Relaxed structures from a DFT study of an ordered alloy with C on 1 of 8 Al sites in AlN (P63mc); wurtzite structure, neutral Al7CN8 cell of symmetry P3m1, in tension along [0001]

They can include metastable forms, forms that only their symmetry keeps from distorting, and reference structures, such as a clean host or a free molecule. Many lattices were held, and may come from another functional.

The crystal with its guest (Al7CN8), relaxed in r2SCAN with its tensile strain held at 1% and its other strains free:
{"group": "P3m1", "cell": {"a": 6.114, "c": 4.812}, "sites": [["Al", "1b", "1/3", "2/3", 0.5006], ["Al", "3d", 0.3263, 0.1632, 0.5047], ["Al", "3d", 0.5037, 0.0074, 0.0064], ["C", "1a", 0, 0, 0.9986], ["N", "1a", 0, 0, 0.6786], ["N", "1b", "1/3", "2/3", 0.1136], ["N", "3d", 0.2728, 0.1364, 0.1072], ["N", "3d", 0.501, 0.0019, 0.6126]]}

The crystal with its guest (Al7CN8), relaxed in r2SCAN with its tensile strain held at 2.5% and its other strains free:
{"group": "P3m1", "cell": {"a": 6.098, "c": 4.884}, "sites": [["Al", "1b", "1/3", "2/3", 0.4983], ["Al", "3d", 0.3266, 0.1633, 0.5037], ["Al", "3d", 0.5035, 0.007, 0.0039], ["C", "1a", 0, 0, 0.9998], ["N", "1a", 0, 0, 0.6801], ["N", "1b", "1/3", "2/3", 0.1157], ["N", "3d", 0.2735, 0.1367, 0.108], ["N", "3d", 0.5007, 0.0014, 0.6145]]}

The crystal with its guest (Al7CN8), relaxed in r2SCAN with its tensile strain held at 5% and its other strains free:
{"group": "P3m1", "cell": {"a": 6.074, "c": 5.003}, "sites": [["Al", "1a", 0, 0, 0.5052], ["Al", "3d", 0.1698, 0.3396, 0.9995], ["Al", "3d", 0.5031, 0.0063, 0.4973], ["C", "1c", "2/3", "1/3", 0.9978], ["N", "1a", 0, 0, 0.8814], ["N", "1c", "2/3", "1/3", 0.3185], ["N", "3d", 0.167, 0.3339, 0.3829], ["N", "3d", 0.5294, 0.0588, 0.8913]]}

The crystal with its guest (Al7CN8), relaxed in r2SCAN with its tensile strain held at 7.5% and its other strains free:
{"group": "P3m1", "cell": {"a": 6.055, "c": 5.122}, "sites": [["Al", "1b", "1/3", "2/3", 0.4919], ["Al", "3d", 0.3274, 0.1637, 0.5032], ["Al", "3d", 0.5027, 0.0054, 0.9972], ["C", "1a", 0, 0, 0.0075], ["N", "1a", 0, 0, 0.6793], ["N", "1b", "1/3", "2/3", 0.1209], ["N", "3d", 0.0002, 0.5001, 0.6189], ["N", "3d", 0.2753, 0.1377, 0.1089]]}

The crystal with its guest (Al7CN8), relaxed in r2SCAN with its tensile strain held at 10% and its other strains free:
{"group": "P3m1", "cell": {"a": 6.019, "c": 5.241}, "sites": [["Al", "1c", "2/3", "1/3", 0.4795], ["Al", "3d", 0.1718, 0.3437, 0.5065], ["Al", "3d", 0.3293, 0.1646, 0.983], ["C", "1b", "1/3", "2/3", 0.1001], ["N", "1b", "1/3", "2/3", 0.6178], ["N", "1c", "2/3", "1/3", 0.1102], ["N", "3d", 0.196, 0.3921, 0.1234], ["N", "3d", 0.3342, 0.1671, 0.6126]]}

The crystal with its guest (Al7CN8), relaxed in r2SCAN with its tensile strain held at 6.25% and its other strains free:
{"group": "P3m1", "cell": {"a": 6.065, "c": 5.062}, "sites": [["Al", "1b", "1/3", "2/3", 0.5067], ["Al", "3d", 0.3273, 0.1636, 0.4972], ["Al", "3d", 0.5029, 0.0059, 0.0012], ["C", "1a", 0, 0, 0.9951], ["N", "1a", 0, 0, 0.3195], ["N", "1b", "1/3", "2/3", 0.8802], ["N", "3d", 0.2749, 0.1374, 0.8911], ["N", "3d", 0.5001, 0.0002, 0.382]]}

The crystal with its guest (Al7CN8), relaxed in r2SCAN with its tensile strain held at 8.75% and its other strains free:
{"group": "P3m1", "cell": {"a": 6.031, "c": 5.181}, "sites": [["Al", "1a", 0, 0, 0.5186], ["Al", "3d", 0.1691, 0.3382, 0.0149], ["Al", "3d", 0.5053, 0.0105, 0.4933], ["C", "1c", "2/3", "1/3", 0.9069], ["N", "1a", 0, 0, 0.8894], ["N", "1c", "2/3", "1/3", 0.378], ["N", "3d", 0.1664, 0.3329, 0.3878], ["N", "3d", 0.5299, 0.0598, 0.8784]]}

The crystal with its guest (Al7CN8), relaxed in r2SCAN with its tensile strain held at 8.12% and its other strains free:
{"group": "P3m1", "cell": {"a": 6.051, "c": 5.151}, "sites": [["Al", "1c", "2/3", "1/3", 0.5087], ["Al", "3d", 0.1696, 0.3393, 0.4965], ["Al", "3d", 0.3279, 0.164, 0.0037], ["C", "1b", "1/3", "2/3", 0.9895], ["N", "1b", "1/3", "2/3", 0.3226], ["N", "1c", "2/3", "1/3", 0.8788], ["N", "3d", 0.1957, 0.3913, 0.891], ["N", "3d", 0.3338, 0.1669, 0.3809]]}

The crystal with its guest (Al7CN8), relaxed in r2SCAN with its tensile strain held at 8.43% and its other strains free:
{"group": "P3m1", "cell": {"a": 6.049, "c": 5.166}, "sites": [["Al", "1b", "1/3", "2/3", 0.5096], ["Al", "3d", 0.327, 0.1635, 0.4963], ["Al", "3d", 0.5028, 0.0055, 0.0044], ["C", "1a", 0, 0, 0.984], ["N", "1a", 0, 0, 0.3264], ["N", "1b", "1/3", "2/3", 0.8795], ["N", "3d", 0.0004, 0.5002, 0.3813], ["N", "3d", 0.2749, 0.1375, 0.8903]]}

The crystal with its guest (Al7CN8), relaxed in PBEsol with its tensile strain held at 1% and its other strains free:
{"group": "P3m1", "cell": {"a": 6.13, "c": 4.811}, "sites": [["Al", "1c", "2/3", "1/3", 0.5016], ["Al", "3d", 0.1705, 0.3411, 0.5044], ["Al", "3d", 0.3256, 0.1628, 0.0075], ["C", "1b", "1/3", "2/3", 0.9982], ["N", "1b", "1/3", "2/3", 0.6807], ["N", "1c", "2/3", "1/3", 0.113], ["N", "3d", 0.1982, 0.3964, 0.106], ["N", "3d", 0.331, 0.1655, 0.6122]]}

The crystal with its guest (Al7CN8), relaxed in PBEsol with its tensile strain held at 2.5% and its other strains free:
{"group": "P3m1", "cell": {"a": 6.112, "c": 4.883}, "sites": [["Al", "1b", "1/3", "2/3", 0.4993], ["Al", "3d", 0.3259, 0.163, 0.5032], ["Al", "3d", 0.5036, 0.0072, 0.0049], ["C", "1a", 0, 0, 0.999], ["N", "1a", 0, 0, 0.6827], ["N", "1b", "1/3", "2/3", 0.1154], ["N", "3d", 0.2708, 0.1354, 0.1068], ["N", "3d", 0.5009, 0.0018, 0.6142]]}

The crystal with its guest (Al7CN8), relaxed in PBEsol with its tensile strain held at 5% and its other strains free:
{"group": "P3m1", "cell": {"a": 6.087, "c": 5.002}, "sites": [["Al", "1a", 0, 0, 0.4957], ["Al", "3d", 0.1698, 0.3397, 0.0013], ["Al", "3d", 0.5034, 0.0068, 0.5021], ["C", "1c", "2/3", "1/3", 0.0007], ["N", "1a", 0, 0, 0.1187], ["N", "1c", "2/3", "1/3", 0.685], ["N", "3d", 0.1671, 0.3342, 0.6172], ["N", "3d", 0.5307, 0.0614, 0.1075]]}

The crystal with its guest (Al7CN8), relaxed in PBEsol with its tensile strain held at 7.5% and its other strains free:
{"group": "P3m1", "cell": {"a": 6.066, "c": 5.121}, "sites": [["Al", "1a", 0, 0, 0.4928], ["Al", "3d", 0.1694, 0.3387, 0.9982], ["Al", "3d", 0.5032, 0.0063, 0.502], ["C", "1c", "2/3", "1/3", 0.0031], ["N", "1a", 0, 0, 0.1215], ["N", "1c", "2/3", "1/3", 0.6856], ["N", "3d", 0.1667, 0.3333, 0.6194], ["N", "3d", 0.5302, 0.0604, 0.1074]]}

The crystal with its guest (Al7CN8), relaxed in PBEsol with its tensile strain held at 12.5% and its other strains free:
{"group": "P3m1", "cell": {"a": 6.014, "c": 5.359}, "sites": [["Al", "1c", "2/3", "1/3", 0.4776], ["Al", "3d", 0.1715, 0.3431, 0.5054], ["Al", "3d", 0.3301, 0.1651, 0.9809], ["C", "1b", "1/3", "2/3", 0.104], ["N", "1b", "1/3", "2/3", 0.6157], ["N", "1c", "2/3", "1/3", 0.111], ["N", "3d", 0.1958, 0.3916, 0.1247], ["N", "3d", 0.3348, 0.1674, 0.6142]]}

The crystal with its guest (Al7CN8), relaxed in PBEsol with its tensile strain held at 8.75% and its other strains free:
{"group": "P3m1", "cell": {"a": 6.056, "c": 5.181}, "sites": [["Al", "1c", "2/3", "1/3", 0.5085], ["Al", "3d", 0.1697, 0.3395, 0.4975], ["Al", "3d", 0.3285, 0.1643, 0.0032], ["C", "1b", "1/3", "2/3", 0.9936], ["N", "1b", "1/3", "2/3", 0.3167], ["N", "1c", "2/3", "1/3", 0.8774], ["N", "3d", 0.1967, 0.3933, 0.893], ["N", "3d", 0.3338, 0.1669, 0.3796]]}

The crystal with its guest (Al7CN8), relaxed in PBEsol with its tensile strain held at 10.32% and its other strains free:
{"group": "P3m1", "cell": {"a": 6.046, "c": 5.255}, "sites": [["Al", "1b", "1/3", "2/3", 0.49], ["Al", "3d", 0.3273, 0.1636, 0.5038], ["Al", "3d", 0.502, 0.0041, 0.9951], ["C", "1a", 0, 0, 0.0122], ["N", "1a", 0, 0, 0.6781], ["N", "1b", "1/3", "2/3", 0.1239], ["N", "3d", 0.0009, 0.5005, 0.6214], ["N", "3d", 0.2737, 0.1368, 0.1063]]}

The crystal with its guest (Al7CN8), relaxed in PBEsol with its tensile strain held at 10% and its other strains free:
{"group": "P3m1", "cell": {"a": 6.049, "c": 5.24}, "sites": [["Al", "1c", "2/3", "1/3", 0.4902], ["Al", "3d", 0.1698, 0.3396, 0.5032], ["Al", "3d", 0.3289, 0.1644, 0.9951], ["C", "1b", "1/3", "2/3", 0.0138], ["N", "1b", "1/3", "2/3", 0.6776], ["N", "1c", "2/3", "1/3", 0.1231], ["N", "3d", 0.1966, 0.3932, 0.1073], ["N", "3d", 0.3341, 0.1671, 0.6208]]}

The crystal with its guest (Al7CN8), relaxed in RPBE with its tensile strain held at 1% and its other strains free:
{"group": "P3m1", "cell": {"a": 6.193, "c": 4.881}, "sites": [["Al", "1b", "1/3", "2/3", 0.5], ["Al", "3d", 0.3265, 0.1632, 0.5045], ["Al", "3d", 0.5036, 0.0071, 0.0062], ["C", "1a", 0, 0, 0.9989], ["N", "1a", 0, 0, 0.6803], ["N", "1b", "1/3", "2/3", 0.1135], ["N", "3d", 0.2716, 0.1358, 0.107], ["N", "3d", 0.5009, 0.0018, 0.6128]]}

The crystal with its guest (Al7CN8), relaxed in RPBE with its tensile strain held at 2.5% and its other strains free:
{"group": "P3m1", "cell": {"a": 6.177, "c": 4.953}, "sites": [["Al", "1b", "1/3", "2/3", 0.4978], ["Al", "3d", 0.3268, 0.1634, 0.5036], ["Al", "3d", 0.5033, 0.0066, 0.0038], ["C", "1a", 0, 0, 0], ["N", "1a", 0, 0, 0.6818], ["N", "1b", "1/3", "2/3", 0.1156], ["N", "3d", 0.2722, 0.1361, 0.1077], ["N", "3d", 0.5006, 0.0013, 0.6145]]}

The crystal with its guest (Al7CN8), relaxed in RPBE with its tensile strain held at 5% and its other strains free:
{"group": "P3m1", "cell": {"a": 6.154, "c": 5.074}, "sites": [["Al", "1c", "2/3", "1/3", 0.5056], ["Al", "3d", 0.1697, 0.3393, 0.4971], ["Al", "3d", 0.3275, 0.1637, 0.9996], ["C", "1b", "1/3", "2/3", 0.9978], ["N", "1b", "1/3", "2/3", 0.317], ["N", "1c", "2/3", "1/3", 0.8815], ["N", "3d", 0.1967, 0.3934, 0.8919], ["N", "3d", 0.3329, 0.1665, 0.3829]]}

The crystal with its guest (Al7CN8), relaxed in RPBE with its tensile strain held at 7.5% and its other strains free:
{"group": "P3m1", "cell": {"a": 6.135, "c": 5.195}, "sites": [["Al", "1a", 0, 0, 0.5084], ["Al", "3d", 0.1692, 0.3384, 0.0023], ["Al", "3d", 0.5028, 0.0056, 0.4965], ["C", "1c", "2/3", "1/3", 0.9926], ["N", "1a", 0, 0, 0.8794], ["N", "1c", "2/3", "1/3", 0.3194], ["N", "3d", 0.1664, 0.3329, 0.3809], ["N", "3d", 0.5296, 0.0592, 0.8923]]}

The crystal with its guest (Al7CN8), relaxed in RPBE with its tensile strain held at 10% and its other strains free:
{"group": "P3m1", "cell": {"a": 6.102, "c": 5.315}, "sites": [["Al", "1b", "1/3", "2/3", 0.4799], ["Al", "3d", 0.3229, 0.1615, 0.507], ["Al", "3d", 0.5019, 0.0038, 0.9838], ["C", "1a", 0, 0, 0.0996], ["N", "1a", 0, 0, 0.6165], ["N", "1b", "1/3", "2/3", 0.1105], ["N", "3d", 0.0008, 0.5004, 0.6128], ["N", "3d", 0.2726, 0.1363, 0.1222]]}

The crystal with its guest (Al7CN8), relaxed in RPBE with its tensile strain held at 6.25% and its other strains free:
{"group": "P3m1", "cell": {"a": 6.143, "c": 5.134}, "sites": [["Al", "1b", "1/3", "2/3", 0.4929], ["Al", "3d", 0.3275, 0.1637, 0.5031], ["Al", "3d", 0.5027, 0.0055, 0.9989], ["C", "1a", 0, 0, 0.005], ["N", "1a", 0, 0, 0.6817], ["N", "1b", "1/3", "2/3", 0.1196], ["N", "3d", 0, 0.5, 0.6181], ["N", "3d", 0.2737, 0.1368, 0.1081]]}

The crystal with its guest (Al7CN8), relaxed in RPBE with its tensile strain held at 8.75% and its other strains free:
{"group": "P3m1", "cell": {"a": 6.113, "c": 5.255}, "sites": [["Al", "1b", "1/3", "2/3", 0.4819], ["Al", "3d", 0.3227, 0.1613, 0.5069], ["Al", "3d", 0.5022, 0.0044, 0.986], ["C", "1a", 0, 0, 0.093], ["N", "1a", 0, 0, 0.6201], ["N", "1b", "1/3", "2/3", 0.111], ["N", "3d", 0.0004, 0.5002, 0.6128], ["N", "3d", 0.2718, 0.1359, 0.1203]]}

The crystal with its guest (Al7CN8), relaxed in RPBE with its tensile strain held at 8.43% and its other strains free:
{"group": "P3m1", "cell": {"a": 6.128, "c": 5.24}, "sites": [["Al", "1a", 0, 0, 0.4905], ["Al", "3d", 0.1691, 0.3382, 0.9957], ["Al", "3d", 0.5031, 0.0061, 0.504], ["C", "1c", "2/3", "1/3", 0.0174], ["N", "1a", 0, 0, 0.1208], ["N", "1c", "2/3", "1/3", 0.6726], ["N", "3d", 0.1664, 0.3327, 0.6189], ["N", "3d", 0.5298, 0.0597, 0.1089]]}

The crystal with its guest (Al7CN8), relaxed in RPBE with its tensile strain held at 8.12% and its other strains free:
{"group": "P3m1", "cell": {"a": 6.13, "c": 5.225}, "sites": [["Al", "1c", "2/3", "1/3", 0.4907], ["Al", "3d", 0.1697, 0.3394, 0.5039], ["Al", "3d", 0.3284, 0.1642, 0.9963], ["C", "1b", "1/3", "2/3", 0.0152], ["N", "1b", "1/3", "2/3", 0.6742], ["N", "1c", "2/3", "1/3", 0.1206], ["N", "3d", 0.1965, 0.3929, 0.1086], ["N", "3d", 0.3339, 0.1669, 0.619]]}
